Relaxed structures: NiIn with Cu on 6 of 12 Ni sites and Al on 2 of 12 In sites

The cell and atoms relaxed within their starting symmetry. The learned potential PET-MAD chose the sites of any additives.

The crystal (Al2Cu6In10Ni6), relaxed in r2SCAN:
{"group": "C2", "cell": {"a": 10.34, "b": 8.64, "c": 10.454, "beta": 118.89}, "sites": [["Al", "4c", 0.082, 0.5048, 0.652], ["Cu", "4c", 0.0022, 0.7415, 0.2541], ["Cu", "4c", 0.0046, 0.2578, 0.7487], ["Cu", "4c", 0.2455, 0.2569, 0.7465], ["In", "4c", 0.082, 0.9969, 0.6592], ["In", "4c", 0.0859, 0.4968, 0.164], ["In", "4c", 0.0867, 0.0026, 0.1641], ["In", "4c", 0.2483, 0.749, 0.9952], ["In", "4c", 0.2483, 0.2502, 0.495], ["Ni", "2a", 0, 0.2499, 0], ["Ni", "2a", 0, 0.7499, 0], ["Ni", "2b", 0, 0.2687, 0.5], ["Ni", "2b", 0, 0.7354, 0.5], ["Ni", "4c", 0.2445, 0.7415, 0.7467]]}
